Relaxed structures: GaAs/Al0.75Ga0.25As0.625P0.375 on GaAs(001)

Each layer is strained to the substrate's lattice, and an alloy is one quasirandom cell.

A superlattice of the two layers (Al19As41Ga29P7), relaxed in r2SCAN:
96
Lattice="7.9917 0 0 0 7.9917 0 0 0 33.5038" pbc="T T T"
Ga 3.997 4.03 0.709
Ga 7.99 3.999 0.738
Ga 3.997 7.956 0.702
Ga 7.99 7.988 0.73
As 2.005 4.002 2.131
As 5.986 4.003 2.133
As 2.005 7.987 2.126
As 5.986 7.986 2.128
Ga 2.006 1.997 3.532
Ga 5.985 1.997 3.532
Ga 1.999 5.995 3.542
Ga 5.993 5.995 3.544
As 0 1.998 4.935
As 0 5.995 4.949
As 3.996 1.998 4.951
As 3.996 5.995 4.952
Ga 0 0.003 6.353
Ga 3.996 0.001 6.359
Ga 0 3.994 6.352
Ga 3.996 3.996 6.358
As 1.997 0.002 7.766
As 5.995 0.001 7.766
As 1.997 3.995 7.766
As 5.995 3.996 7.766
Ga 1.998 1.998 9.176
Ga 5.994 1.998 9.176
Ga 1.997 5.995 9.175
Ga 5.995 5.995 9.175
As 0 1.998 10.584
As 3.996 1.998 10.584
As 0 5.995 10.584
As 3.996 5.995 10.586
Ga 0 0 11.993
Ga 3.996 0.002 11.996
Ga 0 3.996 11.991
Ga 3.996 3.995 11.993
As 1.996 0.002 13.406
As 5.996 0.003 13.405
As 1.996 3.994 13.402
As 5.996 3.994 13.401
Ga 1.992 2 14.818
Ga 6 2 14.818
Ga 1.999 5.992 14.809
Ga 5.994 5.992 14.808
As 0 2.002 16.246
As 3.996 2.002 16.223
As 3.998 5.99 16.223
As 7.991 5.99 16.224
Al 3.996 0.002 17.621
Al 3.996 3.994 17.636
Al 0 7.981 17.638
Al 0 4.007 17.653
As 2.006 7.981 19.036
As 5.986 7.979 19.036
As 2.006 4.006 19.061
As 5.986 4.008 19.059
Al 1.996 1.986 20.439
Ga 5.992 1.987 20.445
Al 2.039 6.006 20.48
Al 5.951 6.005 20.482
As 3.992 1.981 21.847
P 3.996 6.013 21.836
As 7.99 6.014 21.849
As 0.003 1.977 21.854
Al 0.001 3.997 23.217
Ga 3.998 4.047 23.175
Ga 3.999 7.942 23.246
Al 7.99 7.988 23.295
As 2.012 4.008 24.601
As 5.982 4.011 24.598
P 2.013 7.976 24.594
P 5.979 7.974 24.594
Al 2.05 1.949 25.93
Ga 5.941 1.949 25.933
Al 2.004 6.04 25.975
Al 5.986 6.04 25.979
As 0.002 1.982 27.296
P 3.994 1.98 27.297
P 3.995 6.01 27.294
P 7.991 6.012 27.287
Al 3.997 3.996 28.591
Al 7.989 4.048 28.635
Al 3.996 7.99 28.624
Al 7.99 7.941 28.669
As 2.013 4.014 30.026
As 5.977 4.017 30.027
As 2.013 7.974 30.052
As 5.978 7.969 30.052
Al 1.998 2.004 31.417
Ga 5.993 2.003 31.421
Al 2.055 5.988 31.479
Al 5.935 5.988 31.484
As 0.002 2.002 32.829
As 3.994 2.002 32.828
As 0 5.989 32.825
P 3.995 5.99 32.852
